Relaxed structures from a DFT study of interstitial H in amorphous In2O3

They can include metastable forms and reference structures, such as a clean host or a free molecule. Learned potentials proposed many of the starting structures, and made any amorphous part.

A periodic cell (HIn72O108, charge +1), relaxed in r2SCAN:
181
Lattice="13.4333 0 0 0 13.4333 0 0 0 13.4333" pbc="T T T"
In 13.087 8.081 0.02
O 11.959 0.344 0.177
In 9.933 6.717 0.226
In 2.049 10.794 0.159
In 7.549 1.163 0.35
O 6.816 3.081 0.269
O 5.542 7.37 0.324
O 1.061 3.978 0.399
In 9.859 10.179 0.385
O 3.916 4.666 0.698
In 12.556 4.782 0.847
In 12.645 11.804 0.88
O 3.069 12.387 0.992
O 11.196 8.426 1.086
O 0.509 9.66 1.109
In 7.302 8.377 1.218
O 5.988 13.407 1.323
In 2.713 2.885 1.399
In 7.953 4.43 1.369
O 6.051 10.149 1.43
O 1.092 1.411 1.477
O 3.425 9.614 1.494
In 10.554 1.146 1.639
O 12.03 2.859 1.7
O 8.395 6.592 1.787
In 7.466 11.801 1.793
O 0.117 6.524 1.927
O 10.902 5.457 1.969
In 4.835 6.178 1.952
In 1.913 8.268 2.049
O 8.596 9.914 2.083
O 8.621 0.288 2.175
O 10.954 11.49 2.158
O 9.188 3.027 2.413
O 6.334 4.925 2.614
O 0.328 12.187 2.601
In 2.09 13.251 2.641
O 3.557 1.466 2.776
O 3.004 6.632 2.798
In 11.628 7.239 2.774
In 4.623 10.566 2.985
O 6.25 7.673 3.054
In 13.398 2.162 3.219
O 1.801 3.565 3.197
In 5.298 0.441 3.349
O 6.44 2.173 3.418
O 11.625 0.855 3.463
In 1.243 5.567 3.46
H 5.699 8.334 3.54
In 10.14 10.046 3.511
In 10.72 3.926 3.562
O 6.297 11.903 3.601
O 3.573 12.187 3.838
In 8.359 1.609 3.917
In 8.143 6.832 4.016
O 10.02 7.959 3.955
O 1.385 8.824 3.997
In 12.245 12.389 4.03
O 12.695 3.87 4.307
O 1.233 0.936 4.466
In 6.053 4.007 4.471
O 11.955 10.424 4.538
In 2.994 2.39 4.628
O 12.549 6.975 4.564
O 4.745 9.189 4.638
O 9.544 5.288 4.739
O 9.119 10.897 5.044
O 9.876 2.556 5.093
O 4.122 4.11 5.128
In 13.036 8.894 5.238
O 6.719 5.852 5.349
O 4.558 0.996 5.419
O 1.473 5.624 5.434
In 7.293 11.755 5.442
O 7.858 0.3 5.462
In 2.783 8.825 5.484
O 7.9 8.205 5.74
In 10.821 6.663 5.816
In 5.857 7.728 5.914
O 7.123 3.014 5.981
In 3.656 12.365 5.953
O 12.329 13.089 6.126
In 0.194 4.143 6.285
In 10.923 1.461 6.486
O 1.993 2.818 6.451
In 8.683 4.143 6.535
O 2.594 10.631 6.521
In 0.647 0.796 6.58
In 3.185 5.277 6.56
O 3.811 7.336 6.59
In 6.387 1.14 6.689
O 11.224 8.524 6.688
In 9.267 9.576 6.69
O 5.568 12.176 6.707
O 0.891 8.535 6.783
O 12.25 5.561 6.962
O 12.733 2.382 7.086
O 2.483 0.051 7.233
O 9.528 5.879 7.403
O 7.752 10.963 7.358
In 3.237 1.852 7.843
O 9.997 3.061 7.866
O 1.458 5.253 7.911
In 0.33 6.958 8.025
O 6.074 7.905 8.022
O 10.36 0.222 8.079
O 10.423 10.874 8.1
O 5.226 2.135 8.174
In 7.859 6.871 8.304
In 1.549 10.072 8.273
In 12.03 12.231 8.287
In 5.995 10.836 8.428
O 7.585 0.672 8.507
In 11.064 4.822 8.543
O 4.027 5.185 8.558
O 9.07 8.517 8.613
O 0.151 0.29 8.731
O 7.388 4.791 8.682
In 4.112 7.757 8.787
In 8.88 12.109 8.791
In 11.195 8.843 8.856
O 12.923 10.261 8.868
O 1.974 8.115 9.112
O 4.29 9.898 9.06
In 5.564 4.038 9.31
O 12.149 6.947 9.335
In 9.354 1.633 9.376
O 2.092 2.589 9.396
O 12.872 4.127 9.527
In 13.011 2.1 9.616
In 2.198 4.726 9.744
O 1.903 11.371 9.813
O 5.507 12.421 9.765
In 6.182 0.951 10.043
O 7.692 10.722 10.022
O 10.344 4.939 10.523
O 7.774 6.971 10.52
O 12.144 12.425 10.497
O 11.125 1.713 10.644
In 3.821 11.383 10.605
O 5.007 2.513 10.725
O 8.996 13.119 10.66
O 8.369 2.824 10.791
In 8.2 4.922 10.812
O 3.952 7.152 10.809
In 8.518 8.937 10.824
O 10.615 9.299 10.831
In 0.894 12.889 10.778
In 12.437 5.558 11.032
O 1.122 5.983 11.104
In 2.032 8.089 11.249
In 12.391 10.452 11.153
In 2.841 1.979 11.289
O 6.081 4.986 11.341
O 3.075 13.326 11.383
O 0.68 1.494 11.461
O 3.117 4.115 11.542
In 5.87 7.068 11.615
O 0.085 8.807 11.583
In 7.103 11.874 11.645
O 6.406 9.065 11.808
In 10.703 13.278 11.873
In 10.179 3.163 12.001
O 3.08 9.801 12.034
O 6.454 0.444 12.095
O 5.115 11.498 12.373
O 12.147 3.68 12.488
In 5.123 3.588 12.63
O 0.506 11.734 12.556
O 11.236 11.248 12.785
In 2.256 5.429 12.927
O 11.95 6.389 12.883
O 9.043 4.897 12.958
O 8.827 8.436 13.019
O 9.571 1.456 13.171
O 3.787 1.955 13.24
In 4.873 9.546 13.196
In 4.483 13.351 13.208
In 13.266 2.008 13.321
O 8.349 11.687 13.309
O 1.853 7.412 13.38

A periodic cell (HIn72O108, charge +1), relaxed in HSE06:
181
Lattice="13.4333 0 0 0 13.4333 0 0 0 13.4333" pbc="T T T"
In 13.108 8.062 0.024
O 11.958 0.349 0.169
In 9.949 6.724 0.245
In 2.047 10.786 0.165
In 7.562 1.153 0.315
O 6.833 3.067 0.262
O 5.542 7.383 0.315
O 1.064 3.966 0.4
In 9.88 10.204 0.436
O 3.905 4.653 0.68
In 12.565 4.775 0.848
In 12.635 11.822 0.868
O 3.053 12.395 0.977
O 11.23 8.387 1.089
O 0.545 9.623 1.112
In 7.312 8.394 1.193
O 5.995 13.43 1.317
In 2.716 2.866 1.395
In 7.957 4.428 1.36
O 6.041 10.16 1.438
O 1.095 1.409 1.479
O 3.43 9.627 1.503
In 10.559 1.169 1.62
O 12.041 2.851 1.698
O 8.392 6.59 1.778
In 7.447 11.803 1.794
In 4.855 6.175 1.909
O 10.922 5.453 1.974
O 0.134 6.483 1.959
In 1.934 8.274 2.055
O 8.579 9.926 2.1
O 10.955 11.394 2.106
O 8.634 0.298 2.163
O 9.194 3.043 2.424
O 6.303 4.884 2.564
O 0.322 12.191 2.584
In 2.094 13.241 2.637
O 3.561 1.454 2.788
O 3.037 6.638 2.758
In 11.645 7.225 2.784
O 6.258 7.676 3.003
In 4.631 10.558 3.006
In 13.393 2.145 3.214
O 1.815 3.543 3.189
In 5.312 0.457 3.357
O 11.627 0.815 3.422
In 1.337 5.549 3.422
O 6.45 2.18 3.485
H 5.7 8.308 3.503
In 10.119 10.056 3.541
In 10.721 3.935 3.557
O 6.293 11.928 3.598
O 3.553 12.164 3.84
In 8.372 1.59 3.885
O 10.022 7.973 3.929
In 8.151 6.883 4
O 1.39 8.791 4.012
In 12.286 12.394 4.049
O 12.665 3.809 4.317
O 1.224 0.93 4.456
In 6.049 4.048 4.461
O 11.956 10.442 4.538
In 2.999 2.38 4.634
O 12.511 7.004 4.592
O 4.717 9.152 4.618
O 9.565 5.305 4.735
O 9.863 2.534 5.099
O 4.124 4.1 5.138
O 9.098 10.919 5.06
In 13.03 8.904 5.229
O 6.699 5.91 5.256
O 4.575 0.98 5.431
O 1.476 5.585 5.399
O 7.803 0.341 5.46
In 2.774 8.83 5.501
In 7.281 11.789 5.455
O 7.864 8.274 5.686
In 10.811 6.677 5.84
In 5.851 7.733 5.905
In 3.634 12.349 5.947
O 7.093 3.134 6.037
O 12.333 13.104 6.123
In 0.175 4.153 6.259
O 1.991 2.813 6.442
In 10.937 1.467 6.503
In 8.771 4.115 6.468
O 2.563 10.62 6.539
In 0.64 0.809 6.577
In 3.173 5.274 6.558
O 3.792 7.335 6.599
O 5.521 12.021 6.647
In 6.399 1.26 6.68
O 11.17 8.543 6.684
In 9.22 9.59 6.704
O 0.848 8.536 6.793
O 12.228 5.55 6.97
O 12.739 2.389 7.057
O 2.474 0.065 7.199
O 9.502 5.857 7.403
O 7.764 11.023 7.388
In 3.221 1.854 7.836
O 10.008 3.056 7.866
O 1.441 5.262 7.895
In 0.329 6.962 8.036
O 6.066 7.817 8.001
O 10.356 0.23 8.078
O 10.422 10.886 8.11
O 5.196 2.13 8.186
In 1.51 10.075 8.281
In 12.023 12.243 8.305
In 7.857 6.842 8.36
In 5.993 10.876 8.418
O 7.57 0.72 8.514
O 3.992 5.11 8.548
In 11.055 4.815 8.551
O 9.04 8.512 8.607
O 0.133 0.301 8.728
O 7.365 4.805 8.786
In 4.114 7.792 8.779
In 11.173 8.852 8.833
In 8.896 12.108 8.821
O 12.906 10.272 8.87
O 1.977 8.139 9.116
O 4.348 9.893 9.09
In 5.546 4.045 9.34
O 12.154 6.968 9.326
In 9.351 1.635 9.385
O 2.091 2.568 9.4
O 12.857 4.112 9.539
In 13.019 2.093 9.645
In 2.176 4.699 9.722
O 5.475 12.431 9.741
O 1.914 11.381 9.802
In 6.155 0.935 10.031
O 7.7 10.735 10.056
O 10.352 4.962 10.524
O 12.17 12.412 10.507
O 11.135 1.709 10.641
O 7.783 6.986 10.565
In 3.82 11.377 10.604
O 5.029 2.513 10.739
O 9.028 13.134 10.652
O 8.426 2.844 10.811
O 3.973 7.179 10.783
In 8.526 8.945 10.848
O 10.612 9.295 10.799
In 0.901 12.872 10.796
In 8.196 4.926 10.856
In 12.435 5.572 11.019
O 1.125 5.973 11.076
In 12.37 10.433 11.153
In 2.849 1.972 11.288
In 2.039 8.082 11.251
O 6.075 5 11.39
O 3.08 13.327 11.383
O 0.688 1.476 11.472
O 3.102 4.098 11.521
In 5.868 7.084 11.62
O 0.101 8.824 11.605
In 7.1 11.855 11.674
O 6.434 9.067 11.868
In 10.728 13.285 11.858
In 10.201 3.168 11.996
O 3.082 9.796 12.047
O 6.467 0.422 12.076
O 5.108 11.501 12.365
O 12.154 3.665 12.499
In 5.13 3.58 12.644
O 0.511 11.732 12.579
O 11.227 11.25 12.769
In 2.246 5.4 12.904
O 11.973 6.374 12.882
O 9.063 4.908 12.971
O 8.87 8.46 13.044
O 9.581 1.464 13.17
O 3.793 1.948 13.238
In 4.872 9.559 13.208
In 4.482 13.345 13.213
In 13.275 2.005 13.325
O 8.338 11.687 13.329
O 1.851 7.375 13.365

A periodic cell (HIn72O108, charge +1), relaxed in r2SCAN:
181
Lattice="13.4333 0 0 0 13.4333 0 0 0 13.4333" pbc="T T T"
In 9.926 6.721 0.12
In 13.099 8.072 0.107
O 11.991 0.332 0.214
O 6.806 3.073 0.246
In 9.805 10.108 0.23
In 2.076 10.802 0.157
In 7.578 1.164 0.319
O 5.587 7.39 0.328
O 1.096 4.024 0.418
O 3.989 4.704 0.689
In 12.571 4.788 0.873
In 12.659 11.782 0.958
O 3.093 12.4 0.987
O 11.156 8.428 1.103
O 0.527 9.683 1.149
In 8.027 4.358 1.284
In 7.299 8.374 1.349
O 6.016 13.42 1.279
In 2.735 2.909 1.381
O 6.084 10.155 1.403
O 1.122 1.419 1.486
O 3.454 9.633 1.468
O 8.424 6.54 1.626
In 10.584 1.115 1.665
O 12.074 2.854 1.7
In 7.496 11.809 1.754
O 10.875 5.402 1.976
In 4.936 6.206 1.986
O 0.077 6.543 1.959
O 8.664 9.938 2.001
In 1.957 8.312 2.085
O 8.638 0.273 2.16
O 11.004 11.594 2.33
O 9.23 2.984 2.395
In 2.125 13.267 2.643
O 3.584 1.501 2.742
O 6.53 4.98 2.675
O 0.367 12.192 2.659
O 3.074 6.666 2.792
In 11.504 7.199 2.78
In 4.653 10.567 2.967
In 0.004 2.159 3.232
O 1.81 3.581 3.181
O 6.357 7.686 3.205
In 5.323 0.465 3.3
O 6.491 2.192 3.352
In 1.323 5.587 3.405
O 11.662 0.894 3.496
In 10.121 10.01 3.504
O 6.313 11.925 3.543
In 10.747 3.864 3.575
In 8.091 6.477 3.767
O 3.608 12.229 3.829
In 8.383 1.597 3.917
O 9.816 7.866 3.982
O 1.37 8.828 4.029
In 12.244 12.393 4.051
O 12.703 3.851 4.324
O 1.297 0.971 4.498
In 6.081 3.962 4.481
In 3.03 2.417 4.609
O 12.435 7.031 4.564
O 9.536 5.201 4.739
O 4.596 9.417 4.714
O 11.841 10.443 4.655
O 4.122 4.225 4.957
O 8.806 10.474 4.978
O 9.901 2.516 5.11
In 12.995 8.911 5.22
O 4.633 1.062 5.333
In 5.809 7.808 5.32
O 7.911 0.256 5.433
O 1.425 5.735 5.393
O 6.76 5.856 5.381
In 7.262 11.742 5.394
In 2.732 8.932 5.563
In 10.745 6.678 5.811
In 3.64 12.487 5.942
O 7.161 2.964 5.955
O 12.386 13.113 6.136
In 0.188 4.201 6.243
O 2.027 3.018 6.385
In 11.006 1.475 6.49
In 3.144 5.298 6.472
In 0.716 0.815 6.627
In 8.683 4.104 6.612
O 3.903 7.382 6.578
O 2.507 10.783 6.553
In 6.431 1.08 6.679
O 7.309 8.308 6.661
O 11.118 8.523 6.737
O 5.57 12.249 6.663
O 0.845 8.625 6.79
In 9.138 9.551 6.817
O 12.263 5.612 6.957
O 12.812 2.407 7.124
O 2.62 0.311 7.229
O 9.528 5.891 7.397
O 7.816 11.155 7.355
H 5.439 6.289 7.621
In 3.31 2.195 7.858
O 10.088 3.077 7.874
O 1.536 5.483 7.928
In 0.277 7.057 8.038
O 10.424 0.251 8.091
O 10.422 10.88 8.123
O 5.336 2.015 8.19
In 7.799 6.879 8.214
O 3.837 4.373 8.301
In 1.454 10.183 8.271
In 12.036 12.239 8.317
In 6.057 11.003 8.388
O 7.667 0.658 8.528
In 11.111 4.867 8.54
O 5.642 6.6 8.515
O 7.517 4.653 8.625
O 0.169 0.237 8.739
O 9.046 8.5 8.72
In 3.984 7.902 8.803
In 8.938 12.173 8.829
In 11.148 8.874 8.917
O 12.886 10.27 8.94
O 4.456 9.904 9.004
O 1.917 8.262 9.139
In 5.62 4.077 9.258
In 9.406 1.662 9.381
O 1.938 2.517 9.405
O 12.122 6.983 9.363
O 12.977 4.167 9.536
In 13.07 2.1 9.604
In 2.012 4.645 9.726
O 1.95 11.4 9.82
O 5.498 12.469 9.766
In 6.182 1.002 9.995
O 7.7 10.767 10.004
O 10.397 4.94 10.508
O 7.742 6.934 10.462
O 12.152 12.422 10.543
O 11.183 1.73 10.641
In 3.861 11.389 10.607
O 4.967 2.536 10.686
In 8.24 4.913 10.75
O 9.045 13.142 10.706
O 8.417 2.823 10.806
O 3.869 7.12 10.786
In 8.435 8.928 10.808
In 0.907 12.882 10.817
O 10.561 9.351 10.913
In 12.447 5.575 11.058
O 1.105 6.022 11.124
In 12.38 10.458 11.223
In 2.835 1.97 11.27
O 6.086 4.959 11.284
In 1.993 8.104 11.285
O 3.088 13.317 11.411
O 0.681 1.471 11.501
O 3.061 4.116 11.5
In 5.824 7.024 11.564
O 6.309 9.026 11.643
In 7.131 11.948 11.607
O 0.051 8.8 11.653
In 10.744 13.3 11.912
In 10.228 3.162 11.996
O 3.103 9.809 12.019
O 6.462 0.493 12.059
O 5.16 11.505 12.36
O 12.187 3.702 12.497
In 5.121 3.582 12.584
O 0.508 11.72 12.586
O 9.082 4.866 12.892
In 2.298 5.453 12.912
O 11.946 6.403 12.907
O 11.259 11.251 12.881
O 8.74 8.404 12.975
O 9.61 1.466 13.185
O 3.792 1.974 13.22
In 4.922 9.541 13.164
In 4.496 13.364 13.19
In 13.282 2.013 13.347
O 8.362 11.691 13.264
O 1.859 7.423 13.423

A periodic cell (HIn72O108, charge +1), relaxed in HSE06:
181
Lattice="13.4333 0 0 0 13.4333 0 0 0 13.4333" pbc="T T T"
In 9.941 6.766 0.123
In 13.12 8.054 0.115
O 11.97 0.352 0.18
O 6.825 3.08 0.234
In 2.072 10.786 0.176
In 7.576 1.166 0.309
O 5.611 7.39 0.336
O 1.098 4.004 0.404
In 9.865 10.196 0.415
O 3.99 4.689 0.667
In 12.571 4.781 0.87
In 12.647 11.829 0.914
O 3.082 12.394 0.985
O 11.19 8.384 1.131
O 0.575 9.627 1.159
O 6.009 0.005 1.282
In 8.052 4.368 1.258
In 2.731 2.88 1.365
In 7.311 8.387 1.352
O 6.071 10.16 1.421
O 1.12 1.402 1.467
O 3.467 9.633 1.478
In 10.566 1.193 1.617
O 8.437 6.54 1.617
O 12.092 2.842 1.668
In 7.462 11.819 1.775
O 10.899 5.379 2.008
In 4.968 6.187 1.954
O 0.099 6.491 1.985
O 8.645 0.288 2.144
In 1.993 8.298 2.083
O 8.611 9.942 2.086
O 10.994 11.385 2.218
O 9.237 3.003 2.384
O 0.349 12.178 2.623
In 2.115 13.25 2.639
O 3.574 1.481 2.741
O 6.541 4.963 2.654
O 3.114 6.654 2.758
In 11.53 7.165 2.794
In 4.647 10.561 2.985
In 13.419 2.126 3.203
O 1.816 3.556 3.157
O 6.386 7.668 3.203
In 5.317 0.478 3.307
O 11.678 0.803 3.372
O 6.496 2.185 3.38
In 1.407 5.56 3.37
In 10.724 3.869 3.608
In 10.094 9.958 3.567
O 6.292 11.941 3.56
In 8.102 6.46 3.753
O 3.574 12.203 3.84
In 8.387 1.574 3.895
O 9.815 7.838 3.979
O 1.419 8.807 4.039
In 12.245 12.363 4.025
O 12.675 3.774 4.322
O 1.278 0.97 4.475
In 6.081 3.962 4.471
In 3.015 2.406 4.601
O 12.41 7.069 4.594
O 11.855 10.436 4.64
O 4.606 9.385 4.706
O 9.533 5.196 4.781
O 9.931 2.429 5.041
O 4.125 4.201 4.961
O 8.819 10.525 5.028
In 13.042 8.924 5.182
O 4.621 1.056 5.326
In 5.829 7.793 5.308
O 7.854 0.274 5.427
O 1.43 5.689 5.357
O 6.765 5.846 5.352
In 7.246 11.761 5.413
In 2.757 8.931 5.586
In 10.729 6.695 5.833
In 3.627 12.481 5.941
O 7.155 2.994 5.972
O 12.364 13.124 6.099
In 0.171 4.191 6.2
O 2.023 3.025 6.372
In 10.991 1.488 6.5
In 3.138 5.283 6.466
In 0.679 0.811 6.603
O 3.902 7.368 6.58
O 7.328 8.289 6.641
O 2.522 10.761 6.583
In 6.413 1.116 6.674
In 8.609 4.173 6.675
O 11.05 8.54 6.744
O 5.544 12.229 6.657
O 0.829 8.626 6.79
O 12.255 5.596 6.946
In 9.105 9.574 6.853
O 12.801 2.411 7.1
O 2.585 0.324 7.177
O 9.517 5.918 7.433
O 7.785 11.172 7.386
H 5.437 6.33 7.656
In 3.288 2.189 7.839
O 10.049 3.095 7.847
O 1.546 5.493 7.92
In 0.286 7.051 8.026
O 10.41 0.267 8.089
O 10.405 10.909 8.142
O 5.301 1.998 8.191
O 3.842 4.376 8.297
In 7.798 6.927 8.253
In 1.437 10.183 8.284
In 12.017 12.252 8.328
In 6.032 11.035 8.404
O 7.649 0.674 8.546
In 11.117 4.849 8.526
O 5.65 6.669 8.531
O 7.475 4.693 8.64
O 0.143 0.245 8.717
In 3.979 7.924 8.815
O 9.012 8.545 8.751
In 11.138 8.87 8.888
O 12.874 10.283 8.918
In 8.921 12.182 8.851
O 4.476 9.906 9.038
O 1.922 8.276 9.145
In 5.6 4.074 9.28
O 12.145 6.992 9.341
In 9.397 1.669 9.376
O 1.95 2.506 9.402
O 12.975 4.152 9.537
In 13.077 2.09 9.609
In 1.992 4.629 9.707
O 1.95 11.411 9.82
O 5.447 12.479 9.757
In 6.153 0.977 9.992
O 7.699 10.794 10.053
O 10.412 4.958 10.486
O 7.763 6.958 10.504
O 12.182 12.411 10.546
O 11.185 1.739 10.621
In 3.849 11.387 10.623
O 4.991 2.537 10.694
O 9.068 13.161 10.705
O 8.457 2.87 10.785
In 8.247 4.942 10.755
O 3.885 7.159 10.797
In 0.907 12.867 10.836
In 8.468 8.959 10.863
O 10.593 9.314 10.865
In 12.447 5.589 11.041
O 1.106 6.011 11.104
In 12.355 10.435 11.209
In 2.843 1.967 11.264
O 6.084 4.974 11.288
In 1.999 8.099 11.296
O 3.086 13.323 11.421
O 0.686 1.46 11.494
O 3.053 4.105 11.472
In 5.832 7.04 11.57
O 0.078 8.827 11.684
O 6.345 9.024 11.706
In 7.146 11.942 11.661
In 10.764 13.313 11.881
In 10.241 3.183 11.972
O 3.108 9.81 12.041
O 6.475 0.48 12.052
O 5.161 11.512 12.362
O 12.187 3.703 12.492
In 5.134 3.581 12.586
O 0.52 11.723 12.612
O 11.247 11.258 12.838
O 9.107 4.905 12.882
In 2.292 5.422 12.89
O 11.96 6.397 12.905
O 8.813 8.494 13.031
O 9.596 1.504 13.164
O 3.802 1.972 13.209
In 4.929 9.555 13.177
In 4.486 13.357 13.199
In 13.287 2.019 13.333
O 8.358 11.704 13.321
O 1.862 7.38 13.412

A periodic cell (HIn72O108, charge +1), relaxed in r2SCAN:
181
Lattice="13.4333 0 0 0 13.4333 0 0 0 13.4333" pbc="T T T"
In 13.11 8.072 0.036
In 9.775 10.045 0.127
O 11.973 0.333 0.176
In 9.934 6.686 0.176
In 2.058 10.791 0.158
In 7.55 1.165 0.334
O 6.799 3.083 0.332
O 1.086 3.997 0.395
O 5.578 7.373 0.401
O 3.977 4.696 0.774
In 12.569 4.773 0.851
In 12.642 11.791 0.925
O 3.044 12.425 0.939
O 11.181 8.426 1.044
O 0.518 9.662 1.124
O 6.003 13.387 1.288
In 2.72 2.904 1.412
In 7.989 4.411 1.386
In 7.287 8.342 1.389
O 6.091 10.123 1.442
O 1.097 1.422 1.483
O 3.451 9.639 1.515
In 10.583 1.075 1.654
O 12.042 2.847 1.692
O 8.433 6.565 1.749
In 7.504 11.786 1.738
O 0.119 6.528 1.927
O 10.904 5.434 1.975
O 8.69 9.924 1.955
O 8.631 0.261 2.15
In 4.919 6.219 2.094
In 1.942 8.289 2.068
O 11.009 11.724 2.312
O 9.202 2.991 2.431
O 0.36 12.18 2.623
In 2.108 13.251 2.623
O 3.566 1.48 2.77
O 6.466 4.97 2.776
O 3.034 6.654 2.837
In 11.611 7.235 2.751
In 4.696 10.499 3.031
In 13.4 2.174 3.229
O 1.773 3.571 3.204
In 5.28 0.384 3.317
O 6.471 2.088 3.389
O 6.344 7.686 3.362
In 10.184 10.099 3.42
O 11.619 0.918 3.53
In 1.256 5.588 3.465
In 10.72 3.904 3.565
O 6.349 11.894 3.563
O 3.628 12.206 3.804
In 8.395 1.552 3.905
O 10.02 7.997 3.918
In 8.198 6.824 3.957
O 1.343 8.789 4.009
In 12.272 12.416 4.047
O 12.667 3.853 4.346
In 5.986 3.839 4.445
O 1.231 0.919 4.47
In 2.957 2.347 4.635
O 12.504 6.95 4.557
O 11.925 10.437 4.572
O 9.463 5.274 4.722
O 4.637 9.493 4.858
O 8.973 10.692 4.947
O 9.854 2.561 5.142
O 4.068 4.073 5.086
In 12.981 8.875 5.244
O 4.582 0.995 5.394
O 1.454 5.622 5.441
In 7.282 11.75 5.429
O 7.909 0.281 5.482
In 2.696 8.895 5.539
O 6.287 5.758 5.616
In 5.824 7.928 5.64
In 10.798 6.631 5.825
O 7.987 7.88 5.914
In 3.662 12.345 5.943
O 7.09 3.021 6.008
O 12.343 13.088 6.15
In 0.201 4.135 6.311
In 10.954 1.438 6.493
O 1.967 2.794 6.459
In 3.205 5.329 6.514
H 6.261 5.403 6.519
O 3.793 7.379 6.534
O 2.432 10.729 6.519
In 0.668 0.78 6.604
In 8.75 4.03 6.554
In 6.382 1.096 6.685
O 11.221 8.489 6.701
In 9.293 9.535 6.656
O 5.578 12.191 6.715
O 0.839 8.559 6.802
O 12.261 5.562 6.975
O 12.745 2.368 7.121
O 2.523 0.074 7.24
O 7.76 10.92 7.318
O 9.537 5.815 7.395
In 3.231 1.887 7.864
O 10.036 3.026 7.912
O 1.496 5.27 7.922
O 6.051 8.14 7.857
In 0.334 6.955 8.031
O 10.358 0.201 8.079
In 7.81 6.956 8.097
O 10.427 10.863 8.069
O 5.232 2.113 8.178
In 1.526 10.093 8.31
In 12.026 12.229 8.321
In 5.998 10.736 8.395
O 7.581 0.654 8.502
O 7.321 4.854 8.539
O 4.086 5.192 8.499
In 11.07 4.835 8.562
O 9.096 8.504 8.604
In 4.134 7.805 8.715
O 0.162 0.287 8.762
In 8.868 12.086 8.759
In 11.195 8.854 8.889
O 12.902 10.263 8.921
O 4.21 9.941 9.014
O 1.974 8.124 9.101
In 5.583 4.027 9.313
In 9.35 1.596 9.395
O 2.118 2.659 9.42
O 12.159 6.964 9.355
O 12.862 4.136 9.528
In 13.007 2.113 9.62
In 2.295 4.804 9.754
O 5.54 12.37 9.759
O 1.875 11.357 9.879
In 6.131 0.931 10.007
O 7.684 10.696 9.979
O 7.675 6.973 10.374
O 10.349 4.981 10.538
O 12.133 12.426 10.528
In 3.822 11.381 10.603
O 9.002 13.098 10.64
O 11.12 1.713 10.657
O 5.016 2.526 10.728
O 8.371 2.876 10.74
In 8.215 4.973 10.715
O 3.958 7.13 10.733
In 8.465 8.89 10.748
In 0.898 12.908 10.81
O 10.568 9.34 10.883
In 12.475 5.558 11.04
O 1.158 5.991 11.125
In 2.05 8.091 11.236
In 12.408 10.461 11.194
In 2.845 2.02 11.302
O 6.114 4.981 11.342
O 3.103 13.36 11.348
O 0.69 1.513 11.467
O 3.177 4.165 11.573
In 5.852 7.051 11.622
O 0.092 8.798 11.594
In 7.079 11.882 11.581
O 6.327 9.053 11.725
In 10.691 13.279 11.888
In 10.168 3.18 11.995
O 3.097 9.787 12.045
O 6.457 0.459 12.066
O 5.116 11.499 12.374
O 12.151 3.68 12.486
In 5.14 3.609 12.649
O 0.496 11.729 12.575
O 9.035 4.869 12.945
O 11.969 6.381 12.888
O 8.73 8.319 12.944
O 11.242 11.232 12.853
In 2.308 5.455 12.975
O 9.575 1.451 13.171
O 3.794 1.979 13.243
In 4.902 9.546 13.207
O 8.339 11.649 13.225
In 4.488 13.366 13.184
In 13.265 2.009 13.33
O 1.884 7.434 13.398
